Relaxed structures: I-4 Ni3P(100) on P4/nmm BiOCl(001)

2 cells of Ni3P(100) on 5 of BiOCl(001), with [010] along [120]; the film is strained by +0.8% and −1.6% in the plane and +0.7% along its normal. The learned potential PET-MAD placed the film on the substrate, for up to three pairs of terminations. DFT then relaxed up to 6 Å on each side of the interface, with the rest of the substrate held and the rest of the film rigid, and the same atoms of each slab alone.

The interface (30 Bi, 30 Cl, 72 Ni, 30 O and 24 P atoms), relaxed in r2SCAN+rVV10:
186
Lattice="3.8929 7.7858 0 -7.7858 3.8929 0 0 0 48" pbc="T T F"
Cl -5.84 3.897 6.866
Cl -1.947 3.897 6.866
Cl 1.946 3.897 6.866
Cl -1.947 7.79 6.866
Cl 1.946 7.79 6.866
Bi -0.005 1.946 8.242
Bi -3.898 5.839 8.242
Bi -0.005 5.839 8.242
Bi -3.898 9.732 8.242
Bi -0.005 9.732 8.242
O -0.001 0.004 9.496
O -1.948 1.949 9.494
O -3.894 3.897 9.496
O -0.001 3.897 9.496
O -5.841 5.842 9.494
O -1.948 5.842 9.494
O 1.945 5.842 9.494
O -3.894 7.79 9.496
O -0.001 7.79 9.496
O -1.948 9.735 9.494
Bi -5.841 3.898 10.744
Bi -1.949 3.898 10.744
Bi 1.944 3.898 10.744
Bi -1.949 7.79 10.744
Bi 1.944 7.79 10.744
Cl -3.893 1.946 12.084
Cl 0 1.947 12.084
Cl -3.893 5.839 12.084
Cl 0 5.839 12.084
Cl -3.893 9.732 12.084
Cl -5.839 3.893 14.259
Cl -1.947 3.893 14.259
Cl 1.947 3.893 14.259
Cl -1.947 7.786 14.259
Cl 1.947 7.786 14.259
Bi -3.893 1.946 15.589
Bi 0 1.947 15.589
Bi -3.893 5.839 15.589
Bi 0 5.839 15.589
Bi -3.893 9.732 15.589
O 0 0 16.847
O -1.947 1.946 16.847
O -3.893 3.893 16.847
O 0 3.893 16.847
O -5.839 5.839 16.847
O -1.947 5.839 16.847
O 1.947 5.839 16.847
O -3.893 7.786 16.847
O 0 7.786 16.847
O -1.946 9.732 16.847
Bi -5.839 3.893 18.105
Bi -1.947 3.893 18.105
Bi 1.947 3.893 18.105
Bi -1.947 7.786 18.105
Bi 1.947 7.786 18.105
Cl -3.893 1.946 19.436
Cl 0 1.947 19.436
Cl -3.893 5.839 19.436
Cl 0 5.839 19.436
Cl -3.893 9.732 19.436
Cl -5.839 3.893 21.61
Cl -1.947 3.893 21.61
Cl 1.947 3.893 21.61
Cl -1.947 7.786 21.61
Cl 1.947 7.786 21.61
Bi -0.017 1.948 22.908
Bi -3.901 1.951 22.946
Bi -3.889 5.84 22.926
Bi 0.009 5.846 22.922
Bi -3.881 9.721 22.939
O -1.939 1.949 24.174
O -7.773 3.904 24.171
O -3.909 3.916 24.2
O -0.014 3.889 24.174
O -5.839 5.841 24.189
O -1.951 5.843 24.2
O 1.93 5.826 24.173
O -3.89 7.772 24.185
O 0.005 7.771 24.2
O -1.93 9.742 24.199
Bi -5.841 3.916 25.411
Bi -1.911 3.903 25.432
Bi 1.94 3.879 25.427
Bi 1.95 7.784 25.417
Bi -1.953 7.756 25.458
Cl -3.906 9.701 26.549
Cl -3.747 1.984 26.74
Cl -0.052 1.935 26.779
Cl -0.103 5.644 26.924
Cl -3.917 6.12 27.003
Ni 0.074 8.287 28.557
Ni -3.765 10.222 28.668
Ni -0.026 1.021 28.888
Ni -3.947 2.954 28.899
P 2.043 7.448 29.061
Ni -0.468 5.241 29.221
Ni -4.368 7.083 29.249
P -1.854 9.342 29.193
P -2.116 3.823 29.646
Ni 2.116 5.38 29.795
P -6.032 5.758 29.754
Ni -1.776 7.31 29.825
Ni -2.183 1.596 30.181
Ni -6.053 3.543 30.181
Ni -0.148 2.999 30.451
Ni -3.994 4.866 30.462
Ni 0.491 7.101 30.662
Ni -3.442 8.983 30.752
Ni 3.267 7.517 30.948
Ni -0.631 9.46 31.038
P 0.6 4.997 31.229
P -3.292 6.885 31.251
Ni -1.656 5.304 31.361
Ni -5.576 7.298 31.37
Ni -2.676 3.194 31.982
Ni -6.584 5.156 31.971
P -1.036 1.612 32.072
P -4.918 3.568 32.107
Ni 2.378 5.811 32.378
Ni -1.524 7.719 32.397
Ni 1.098 8.257 32.673
Ni -2.791 10.214 32.689
Ni 0.087 3.45 32.856
Ni -3.799 5.389 32.865
Ni -0.048 5.932 33.154
Ni -3.95 7.876 33.161
P -1.815 4.57 33.57
P -5.717 6.52 33.567
Ni 3.453 7.979 33.633
Ni -0.432 9.916 33.646
Ni -1.751 2.435 34.163
Ni -5.644 4.381 34.163
P 1.696 6.738 34.222
P -2.197 8.685 34.222
Ni 1.674 4.496 34.627
Ni -2.219 6.443 34.627
Ni -0.157 7.831 34.926
Ni -4.05 9.777 34.926
Ni 0.494 2.203 35.121
Ni -3.399 4.149 35.121
Ni -0.643 4.602 35.423
Ni -4.536 6.549 35.423
P -3.265 2.058 35.698
P -7.158 4.005 35.698
Ni 2.253 8.261 35.826
Ni -1.64 10.207 35.826
Ni 1.164 6.143 36.383
Ni -2.729 8.089 36.383
P -1.069 6.48 36.542
P -4.962 8.427 36.542
Ni -1.513 2.885 36.818
Ni -5.406 4.832 36.818
Ni 1.083 3.357 37.138
Ni -2.81 5.303 37.138
Ni 0.066 8.332 37.298
Ni -3.827 10.278 37.298
Ni -0.011 1.095 37.61
Ni -3.904 3.042 37.61
Ni -0.434 5.013 38.033
Ni -4.327 6.959 38.033
P 2.058 7.472 37.969
P -1.835 9.418 37.969
Ni 2.08 5.308 38.539
Ni -1.813 7.255 38.539
P -2.194 3.842 38.711
P -6.087 5.789 38.711
Ni -2.137 1.576 38.961
Ni -6.03 3.523 38.961
Ni 0.441 6.98 39.479
Ni -3.452 8.926 39.479
Ni -0.17 3.024 39.589
Ni -4.063 4.971 39.589
Ni 3.305 7.536 39.756
Ni -0.588 9.483 39.756
Ni -1.568 5.345 40.216
Ni -5.461 7.291 40.216
P 0.623 4.959 40.279
P -3.27 6.906 40.279
Ni -2.655 3.117 40.759
Ni -6.548 5.063 40.759
P -0.929 1.52 41.043
P -4.822 3.466 41.043
Ni 2.399 5.837 40.964
Ni -1.494 7.784 40.964
Ni 1.108 8.36 41.176
Ni -2.785 10.306 41.176

The strained slab of I-4 Ni3P(100) alone (72 Ni and 24 P atoms), relaxed in r2SCAN+rVV10:
96
Lattice="3.8929 7.7858 0 -7.7858 3.8929 0 0 0 25.6" pbc="T T F"
Ni 0.136 8.251 6.517
Ni -3.757 10.197 6.517
Ni 0.037 0.945 6.859
Ni -3.856 2.892 6.859
P 2.088 7.395 6.863
P -1.805 9.341 6.863
Ni -0.442 5.294 7.196
Ni -4.335 7.241 7.196
P -2.055 3.853 7.472
P -5.948 5.8 7.471
Ni 2.14 5.38 7.672
Ni -1.753 7.326 7.672
Ni -2.107 1.583 7.963
Ni -6 3.53 7.963
Ni -0.084 2.983 8.259
Ni -3.977 4.929 8.259
Ni 0.533 7.082 8.583
Ni -3.36 9.028 8.583
Ni 3.258 7.486 8.854
Ni -0.635 9.432 8.854
P 0.62 4.972 9.115
P -3.273 6.919 9.116
Ni -1.684 5.33 9.27
Ni -5.577 7.276 9.27
Ni -2.669 3.179 9.78
Ni -6.562 5.125 9.78
P -1.009 1.611 9.894
P -4.902 3.557 9.894
Ni 2.393 5.784 10.247
Ni -1.5 7.731 10.247
Ni 1.117 8.282 10.535
Ni -2.776 10.229 10.535
Ni 0.075 3.434 10.698
Ni -3.818 5.38 10.697
Ni -0.043 5.926 11.019
Ni -3.936 7.872 11.019
P -1.83 4.562 11.414
P -5.723 6.509 11.414
Ni 3.458 7.986 11.481
Ni -0.435 9.933 11.481
Ni -1.753 2.438 12.007
Ni -5.646 4.385 12.007
P 1.695 6.742 12.066
P -2.198 8.688 12.066
Ni 1.673 4.5 12.471
Ni -2.22 6.446 12.471
Ni -0.158 7.834 12.77
Ni -4.051 9.781 12.77
Ni 0.493 2.206 12.965
Ni -3.4 4.153 12.965
Ni -0.644 4.606 13.267
Ni -4.537 6.552 13.267
P -3.266 2.062 13.542
P -7.159 4.008 13.542
Ni 2.251 8.265 13.67
Ni -1.642 10.211 13.67
Ni 1.163 6.146 14.227
Ni -2.73 8.093 14.227
P -1.071 6.484 14.387
P -4.964 8.43 14.387
Ni -1.514 2.889 14.662
Ni -5.407 4.835 14.662
Ni 1.081 3.361 14.982
Ni -2.812 5.307 14.982
Ni 0.065 8.335 15.142
Ni -3.828 10.282 15.142
Ni -0.012 1.099 15.454
Ni -3.905 3.046 15.454
P 2.056 7.476 15.814
P -1.837 9.422 15.814
Ni -0.435 5.016 15.877
Ni -4.328 6.963 15.877
Ni 2.079 5.312 16.383
Ni -1.814 7.258 16.383
P -2.195 3.846 16.555
P -6.088 5.792 16.555
Ni -2.138 1.58 16.805
Ni -6.031 3.526 16.805
Ni 0.44 6.983 17.323
Ni -3.453 8.93 17.323
Ni -0.172 3.028 17.433
Ni -4.065 4.974 17.433
Ni 3.304 7.54 17.6
Ni -0.589 9.486 17.6
P 0.621 4.963 18.123
Ni -1.569 5.348 18.06
P -3.272 6.909 18.123
Ni -5.462 7.295 18.06
Ni -2.657 3.121 18.603
Ni -6.55 5.067 18.603
Ni 2.398 5.841 18.808
Ni -1.495 7.787 18.808
P -0.93 1.523 18.887
P -4.823 3.47 18.887
Ni 1.107 8.363 19.02
Ni -2.786 10.31 19.02

The interface (30 Bi, 30 Cl, 72 Ni, 30 O and 24 P atoms), relaxed in r2SCAN+rVV10:
186
Lattice="3.8929 7.7858 0 -7.7858 3.8929 0 0 0 48" pbc="T T F"
Cl -5.84 3.897 6.802
Cl -1.947 3.897 6.802
Cl 1.946 3.897 6.802
Cl -1.947 7.79 6.802
Cl 1.946 7.79 6.802
Bi -0.005 1.946 8.177
Bi -3.898 5.839 8.177
Bi -0.005 5.839 8.177
Bi -3.898 9.732 8.177
Bi -0.005 9.732 8.177
O -0.001 0.004 9.432
O -1.948 1.949 9.43
O -3.894 3.897 9.432
O -0.001 3.897 9.432
O -5.841 5.842 9.43
O -1.948 5.842 9.43
O 1.945 5.842 9.43
O -3.894 7.79 9.432
O -0.001 7.79 9.432
O -1.948 9.735 9.43
Bi -5.841 3.898 10.68
Bi -1.949 3.898 10.68
Bi 1.944 3.898 10.68
Bi -1.949 7.79 10.68
Bi 1.944 7.79 10.68
Cl -3.893 1.946 12.02
Cl 0 1.947 12.02
Cl -3.893 5.839 12.02
Cl 0 5.839 12.02
Cl -3.893 9.732 12.02
Cl -5.839 3.893 14.194
Cl -1.947 3.893 14.194
Cl 1.947 3.893 14.194
Cl -1.947 7.786 14.194
Cl 1.947 7.786 14.194
Bi -3.893 1.946 15.525
Bi 0 1.947 15.525
Bi -3.893 5.839 15.525
Bi 0 5.839 15.525
Bi -3.893 9.732 15.525
O 0 0 16.783
O -1.947 1.946 16.783
O -3.893 3.893 16.783
O 0 3.893 16.783
O -5.839 5.839 16.783
O -1.947 5.839 16.783
O 1.947 5.839 16.783
O -3.893 7.786 16.783
O 0 7.786 16.783
O -1.946 9.732 16.783
Bi -5.839 3.893 18.041
Bi -1.947 3.893 18.041
Bi 1.947 3.893 18.041
Bi -1.947 7.786 18.041
Bi 1.947 7.786 18.041
Cl -3.893 1.946 19.371
Cl 0 1.947 19.371
Cl -3.893 5.839 19.371
Cl 0 5.839 19.371
Cl -3.893 9.732 19.371
Cl -5.839 3.893 21.546
Cl -1.947 3.893 21.546
Cl 1.947 3.893 21.546
Cl -1.947 7.786 21.546
Cl 1.947 7.786 21.546
Bi -0.007 1.947 22.843
Bi -3.892 5.834 22.87
Bi 0.006 5.846 22.867
Bi -3.896 9.71 22.887
Bi -0.016 9.724 22.88
O -1.933 1.939 24.09
O -7.768 3.902 24.098
O -3.919 3.906 24.122
O -0.015 3.894 24.114
O -1.966 5.84 24.136
O 1.927 5.823 24.122
O -5.842 5.855 24.137
O -3.894 7.768 24.147
O -0.007 7.754 24.139
O -1.938 9.716 24.132
Bi -5.847 3.912 25.364
Bi -1.919 3.873 25.354
Bi 1.918 3.87 25.391
Bi -1.958 7.768 25.381
Bi 1.974 7.791 25.362
Cl -3.864 9.748 26.547
Cl -3.747 1.914 26.575
Cl -0.037 1.984 26.703
Cl -0.213 5.624 26.894
Cl -4.054 5.992 26.95
Ni 0.433 8.809 28.779
Ni -3.44 10.71 28.784
P 2.106 7.265 28.869
P -1.78 9.19 28.988
Ni -0.396 4.969 29.125
Ni -4.306 6.739 29.148
Ni -0.959 1.396 29.504
Ni 2.228 5.147 29.463
Ni -1.656 7.098 29.485
Ni -4.867 3.351 29.56
Ni 1.144 2.839 29.864
Ni -2.74 4.788 29.871
P -2.777 2.611 30.096
P -6.682 4.531 30.098
Ni 0.634 6.899 30.403
Ni -3.315 8.777 30.417
P 0.689 4.679 30.917
Ni 3.211 7.181 30.921
P -3.206 6.606 30.95
Ni -0.659 9.137 30.952
Ni -1.059 3.342 31.216
Ni -4.97 5.26 31.263
Ni -1.198 5.805 31.631
Ni -5.133 7.721 31.634
Ni 1.68 8.865 31.77
Ni -2.241 10.784 31.8
Ni 0.402 1.515 32.048
Ni -3.481 3.463 32.057
P -0.052 7.662 32.423
P -3.971 9.597 32.411
Ni 1.579 6.02 32.533
Ni -2.297 7.971 32.542
Ni 0.487 3.898 33.095
Ni -3.395 5.849 33.105
P -1.758 4.264 33.209
P -5.659 6.21 33.22
Ni 3.424 7.608 33.509
Ni -0.471 9.559 33.516
Ni -1.614 2.186 33.799
Ni -5.507 4.133 33.804
Ni -0.968 6.283 34.008
Ni -4.863 8.231 34.005
Ni 1.104 7.676 34.3
Ni -2.789 9.623 34.3
P 1.079 5.436 34.704
P -2.814 7.383 34.704
Ni 0.631 1.963 34.763
Ni -3.262 3.909 34.763
Ni -0.674 4.207 35.299
Ni -4.567 6.153 35.299
P -3.193 1.761 35.358
P -7.086 3.708 35.358
Ni 2.812 6.238 35.763
Ni -1.081 8.184 35.763
Ni -1.207 0.934 36.062
Ni -5.1 2.881 36.062
Ni 1.688 3.921 36.261
Ni -2.206 5.867 36.261
Ni 0.372 6.375 36.542
Ni -3.521 8.321 36.542
P -0.06 2.787 36.851
P -3.953 4.734 36.851
Ni -2.302 3.142 36.968
Ni -6.195 5.089 36.968
Ni 0.53 8.787 37.512
Ni -3.363 10.733 37.512
P 2.136 7.179 37.659
P -1.757 9.126 37.659
Ni -0.443 4.67 38.004
Ni -4.336 6.616 38.004
Ni 2.209 5.088 38.271
Ni -1.684 7.035 38.271
Ni -0.943 1.404 38.412
Ni -4.836 3.35 38.412
Ni 1.106 2.813 38.802
Ni -2.787 4.759 38.802
P -2.789 2.502 39.1
P -6.681 4.449 39.1
Ni 0.584 6.81 39.122
Ni -3.309 8.757 39.122
Ni 3.195 7.086 39.672
Ni -0.698 9.032 39.672
P 0.652 4.596 39.971
P -3.241 6.543 39.971
Ni -1.11 3.309 40.174
Ni -5.003 5.255 40.174
Ni -1.18 5.835 40.537
Ni -5.073 7.781 40.537
Ni 1.625 8.788 40.601
Ni -2.268 10.735 40.601
Ni 0.203 1.383 40.773
Ni -3.69 3.329 40.773
Ni 1.563 6.095 41.229
Ni -2.33 8.041 41.229
P -0.111 7.624 41.27
P -4.004 9.57 41.27

The strained slab of I-4 Ni3P(100) alone (72 Ni and 24 P atoms), relaxed in r2SCAN+rVV10:
96
Lattice="3.8929 7.7858 0 -7.7858 3.8929 0 0 0 25.6" pbc="T T F"
P 2.12 7.209 6.552
Ni 0.444 8.744 6.585
P -1.774 9.155 6.552
Ni -3.449 10.69 6.585
Ni -0.481 4.848 7.045
Ni -4.374 6.795 7.045
Ni 2.229 5.121 7.217
Ni -1.664 7.068 7.217
Ni -0.987 1.341 7.286
Ni -4.88 3.287 7.286
Ni 1.098 2.821 7.66
Ni -2.796 4.767 7.66
P -2.794 2.573 7.852
P -6.687 4.519 7.852
Ni 0.638 6.846 8.135
Ni -3.255 8.792 8.136
P 0.719 4.659 8.725
P -3.174 6.605 8.725
Ni 3.188 7.143 8.699
Ni -0.705 9.089 8.698
Ni -1.087 3.302 9.02
Ni -4.98 5.248 9.02
Ni -1.2 5.78 9.409
Ni -5.093 7.727 9.409
Ni 1.652 8.833 9.531
Ni -2.241 10.779 9.532
Ni 0.392 1.486 9.82
Ni -3.501 3.432 9.82
P -0.068 7.64 10.175
P -3.962 9.586 10.175
Ni 1.575 6.009 10.306
Ni -2.318 7.955 10.307
Ni 0.486 3.877 10.867
Ni -3.407 5.823 10.867
P -1.773 4.242 10.981
P -5.666 6.188 10.981
Ni 3.406 7.588 11.281
Ni -0.487 9.534 11.281
Ni -1.63 2.161 11.562
Ni -5.522 4.108 11.562
Ni -0.982 6.265 11.781
Ni -4.876 8.211 11.78
Ni 1.089 7.655 12.065
Ni -2.804 9.601 12.065
Ni 0.616 1.941 12.529
Ni -3.277 3.888 12.529
P 1.064 5.415 12.47
P -2.829 7.361 12.47
P -3.208 1.74 13.123
P -7.101 3.686 13.123
Ni -0.689 4.185 13.064
Ni -4.582 6.132 13.064
Ni 2.798 6.217 13.529
Ni -1.095 8.163 13.529
Ni -1.222 0.913 13.828
Ni -5.115 2.859 13.828
Ni 1.673 3.899 14.027
Ni -2.22 5.846 14.027
Ni 0.357 6.353 14.307
Ni -3.536 8.3 14.307
P -0.075 2.766 14.616
P -3.967 4.712 14.616
Ni -2.317 3.121 14.733
Ni -6.21 5.067 14.733
Ni 0.515 8.765 15.277
Ni -3.378 10.712 15.277
P 2.121 7.158 15.425
P -1.772 9.104 15.425
Ni -0.457 4.648 15.769
Ni -4.35 6.595 15.769
Ni 2.194 5.067 16.037
Ni -1.699 7.013 16.037
Ni -0.958 1.382 16.178
Ni -4.851 3.329 16.178
Ni 1.092 2.791 16.567
Ni -2.801 4.738 16.567
P -2.803 2.481 16.866
P -6.696 4.427 16.866
Ni 0.569 6.789 16.887
Ni -3.324 8.735 16.887
Ni 3.18 7.064 17.437
Ni -0.713 9.011 17.437
P 0.637 4.575 17.736
P -3.256 6.521 17.736
Ni -1.124 3.287 17.939
Ni -5.017 5.234 17.939
Ni -1.195 5.813 18.302
Ni -5.087 7.76 18.302
Ni 1.611 8.767 18.366
Ni -2.282 10.713 18.366
Ni 0.188 1.361 18.539
Ni -3.705 3.308 18.539
Ni 1.549 6.074 18.994
P -0.126 7.602 19.035
Ni -2.344 8.02 18.994
P -4.019 9.549 19.035

The interface (30 Bi, 30 Cl, 72 Ni, 30 O and 24 P atoms), relaxed in r2SCAN+rVV10:
186
Lattice="3.8929 7.7858 0 -7.7858 3.8929 0 0 0 48" pbc="T T F"
Cl -5.84 3.897 6.78
Cl -1.947 3.897 6.78
Cl 1.946 3.897 6.78
Cl -1.947 7.79 6.78
Cl 1.946 7.79 6.78
Bi -0.005 1.946 8.156
Bi -3.898 5.839 8.156
Bi -0.005 5.839 8.156
Bi -3.898 9.732 8.156
Bi -0.005 9.732 8.156
O -0.001 0.004 9.411
O -1.948 1.949 9.409
O -3.894 3.897 9.411
O -0.001 3.897 9.411
O -5.841 5.842 9.409
O -1.948 5.842 9.409
O 1.945 5.842 9.409
O -3.894 7.79 9.411
O -0.001 7.79 9.411
O -1.948 9.735 9.409
Bi -5.841 3.898 10.659
Bi -1.949 3.898 10.659
Bi 1.944 3.898 10.659
Bi -1.949 7.79 10.659
Bi 1.944 7.79 10.659
Cl -3.893 1.946 11.998
Cl 0 1.947 11.998
Cl -3.893 5.839 11.998
Cl 0 5.839 11.998
Cl -3.893 9.732 11.998
Cl -5.839 3.893 14.173
Cl -1.947 3.893 14.173
Cl 1.947 3.893 14.173
Cl -1.947 7.786 14.173
Cl 1.947 7.786 14.173
Bi -3.893 1.946 15.504
Bi 0 1.947 15.504
Bi -3.893 5.839 15.504
Bi 0 5.839 15.504
Bi -3.893 9.732 15.504
O 0 0 16.762
O -1.947 1.946 16.762
O -3.893 3.893 16.762
O 0 3.893 16.762
O -5.839 5.839 16.762
O -1.947 5.839 16.762
O 1.947 5.839 16.762
O -3.893 7.786 16.762
O 0 7.786 16.762
O -1.946 9.732 16.762
Bi -5.839 3.893 18.02
Bi -1.947 3.893 18.02
Bi 1.947 3.893 18.02
Bi -1.947 7.786 18.02
Bi 1.947 7.786 18.02
Cl -3.893 1.946 19.35
Cl 0 1.947 19.35
Cl -3.893 5.839 19.35
Cl 0 5.839 19.35
Cl -3.893 9.732 19.35
Cl -5.839 3.893 21.525
Cl -1.947 3.893 21.525
Cl 1.947 3.893 21.525
Cl -1.947 7.786 21.525
Cl 1.947 7.786 21.525
Bi -0.025 5.836 22.843
Bi -3.886 9.742 22.84
Bi -3.885 1.944 22.862
Bi 0.02 1.958 22.868
Bi -3.908 5.837 22.863
O -1.946 1.927 24.118
O -7.766 3.896 24.114
O -3.895 3.88 24.141
O -0.009 3.913 24.097
O -5.811 5.848 24.116
O -1.978 5.835 24.132
O 1.935 5.865 24.084
O -3.891 7.803 24.098
O -0.018 7.77 24.114
O -1.944 9.728 24.12
Bi 1.963 3.936 25.344
Bi 1.949 7.774 25.335
Bi -5.845 3.863 25.383
Bi -1.954 3.896 25.373
Bi -1.953 7.796 25.358
Cl 0.125 2.05 26.511
Cl -0.115 5.772 26.734
Cl -0.017 9.526 26.72
Cl -3.921 9.804 26.722
Cl -3.937 5.963 26.904
Ni -3.449 4.492 28.619
Ni 0.435 2.478 28.682
Ni -0.787 5.133 28.849
Ni -4.694 6.994 28.901
P -5.356 3.621 29.02
P -1.432 1.583 29.13
Ni -3.618 1.95 29.13
Ni -7.519 3.852 29.271
P 0.917 5.916 29.837
Ni -0.785 7.497 29.802
P -2.969 7.876 29.777
Ni -4.697 9.405 29.789
Ni -1.745 3.454 30.182
Ni -5.687 5.373 30.269
Ni -2.191 9.822 30.412
Ni 1.054 3.845 30.459
Ni -2.83 5.812 30.469
Ni 1.679 7.853 30.475
Ni -4.11 3.495 30.944
Ni -0.243 1.541 31.023
P -0.171 9.028 31.251
P -4.061 10.916 31.304
Ni -0.594 5.555 31.411
Ni -4.477 7.493 31.411
Ni -1.949 7.827 31.942
P -0.544 3.425 32.013
P -4.422 5.352 32.019
Ni 1.944 5.862 31.964
Ni -2.351 2.025 32.373
Ni -6.238 3.954 32.388
Ni -2.454 4.507 32.695
Ni -6.346 6.451 32.697
Ni 0.429 7.54 32.847
Ni -3.46 9.457 32.87
Ni 3.038 8.013 33.176
Ni -0.844 9.954 33.163
P -1.305 6.369 33.447
P -5.204 8.296 33.455
Ni 0.338 4.753 33.6
Ni -3.544 6.698 33.601
Ni -0.736 2.629 34.172
Ni -4.629 4.575 34.172
P -3.002 2.995 34.304
P -6.895 4.941 34.304
Ni 2.166 6.292 34.577
Ni -1.726 8.238 34.577
Ni 1.02 8.684 34.878
Ni -2.873 10.63 34.878
Ni -2.213 5.005 35.073
Ni -6.106 6.951 35.073
Ni -0.152 6.386 35.373
Ni -4.045 8.332 35.373
Ni -0.626 0.673 35.837
Ni -4.518 2.619 35.837
P -0.177 4.146 35.778
P -4.07 6.093 35.778
Ni -1.945 2.892 36.358
Ni -5.838 4.839 36.358
P -0.543 8.278 36.423
P -4.436 10.225 36.423
Ni 1.554 4.968 36.807
Ni -2.339 6.915 36.807
Ni 1.446 7.454 37.124
Ni -2.447 9.401 37.124
Ni 0.398 2.597 37.284
Ni -3.495 4.544 37.284
Ni -0.878 5.11 37.572
Ni -4.771 7.056 37.572
P -1.363 1.486 37.948
P -5.256 3.433 37.948
Ni -3.588 1.855 38.073
Ni -7.481 3.802 38.073
Ni -0.701 7.496 38.553
Ni -4.594 9.442 38.553
P 0.902 5.926 38.705
P -2.991 7.872 38.705
Ni -1.722 3.421 38.972
Ni -5.615 5.368 38.972
Ni 0.981 3.821 39.218
Ni -2.912 5.768 39.218
Ni 1.611 7.885 39.568
Ni -2.282 9.831 39.568
Ni -0.253 1.541 39.853
Ni -4.146 3.488 39.853
Ni -0.616 5.516 40.143
Ni -4.509 7.463 40.143
P -0.318 8.984 40.344
P -4.211 10.93 40.344
Ni 1.96 5.595 40.632
Ni -1.933 7.542 40.632
Ni -2.395 2.16 40.928
Ni -6.288 4.106 40.928
P -0.552 3.496 40.971
P -4.445 5.443 40.971
Ni -2.484 4.594 41.264
Ni -6.377 6.541 41.264

The strained slab of I-4 Ni3P(100) alone (72 Ni and 24 P atoms), relaxed in r2SCAN+rVV10:
96
Lattice="3.8929 7.7858 0 -7.7858 3.8929 0 0 0 25.6" pbc="T T F"
Ni 0.383 2.587 6.557
Ni -3.511 4.535 6.557
P -1.439 1.589 6.712
P -5.332 3.535 6.713
Ni -0.87 5.03 6.776
Ni -4.763 6.975 6.776
Ni -3.604 1.948 6.982
Ni -7.497 3.894 6.982
P 0.892 5.931 7.452
Ni -0.816 7.487 7.531
P -3 7.877 7.452
Ni -4.709 9.434 7.531
Ni -1.804 3.362 7.997
Ni -5.698 5.309 7.998
Ni 1.68 7.86 8.148
Ni -2.213 9.807 8.149
Ni 1.061 3.906 8.267
Ni -2.832 5.853 8.268
Ni -0.262 1.527 8.774
Ni -4.155 3.474 8.774
P -0.187 8.994 9.027
P -4.08 10.94 9.027
Ni -0.577 5.58 9.199
Ni -4.47 7.526 9.199
Ni 1.94 5.875 9.699
Ni -1.953 7.822 9.7
P -0.55 3.421 9.778
P -4.443 5.367 9.778
Ni -2.366 2.01 10.138
Ni -6.259 3.957 10.138
Ni -2.458 4.503 10.446
Ni -6.352 6.449 10.446
Ni 0.43 7.532 10.607
Ni -3.463 9.478 10.607
Ni 3.034 8.007 10.935
Ni -0.859 9.953 10.935
P -1.313 6.367 11.212
P -5.206 8.314 11.212
Ni 0.346 4.751 11.363
Ni -3.547 6.697 11.363
Ni -0.747 2.63 11.928
Ni -4.64 4.577 11.928
P -3.012 2.997 12.06
P -6.905 4.943 12.06
Ni 2.156 6.293 12.333
Ni -1.737 8.24 12.333
Ni 1.01 8.685 12.635
Ni -2.883 10.632 12.635
Ni -2.224 5.007 12.83
Ni -6.116 6.953 12.83
Ni -0.162 6.388 13.129
Ni -4.055 8.334 13.129
P -0.187 4.148 13.534
P -4.08 6.094 13.534
Ni -0.636 0.674 13.593
Ni -4.529 2.621 13.593
Ni -1.955 2.894 14.114
Ni -5.848 4.841 14.114
P -0.553 8.28 14.18
P -4.446 10.227 14.18
Ni 1.544 4.97 14.563
Ni -2.349 6.916 14.563
Ni 1.436 7.456 14.881
Ni -2.457 9.402 14.881
Ni 0.388 2.599 15.04
Ni -3.505 4.545 15.04
Ni -0.888 5.111 15.329
Ni -4.781 7.058 15.329
P -1.373 1.488 15.704
P -5.266 3.434 15.704
Ni -3.598 1.857 15.829
Ni -7.491 3.804 15.829
Ni -0.711 7.498 16.309
Ni -4.604 9.444 16.309
P 0.892 5.928 16.462
P -3.001 7.874 16.462
Ni -1.732 3.423 16.728
Ni -5.625 5.37 16.728
Ni 0.971 3.823 16.974
Ni -2.922 5.769 16.974
Ni 1.601 7.886 17.325
Ni -2.292 9.833 17.325
Ni -0.263 1.543 17.61
Ni -4.156 3.49 17.61
Ni -0.626 5.518 17.9
Ni -4.519 7.465 17.9
P -0.328 8.986 18.101
P -4.221 10.932 18.101
Ni 1.95 5.597 18.389
Ni -1.943 7.543 18.389
Ni -2.405 2.162 18.684
P -0.562 3.498 18.727
Ni -6.298 4.108 18.684
P -4.455 5.445 18.727
Ni -2.494 4.596 19.02
Ni -6.387 6.543 19.02
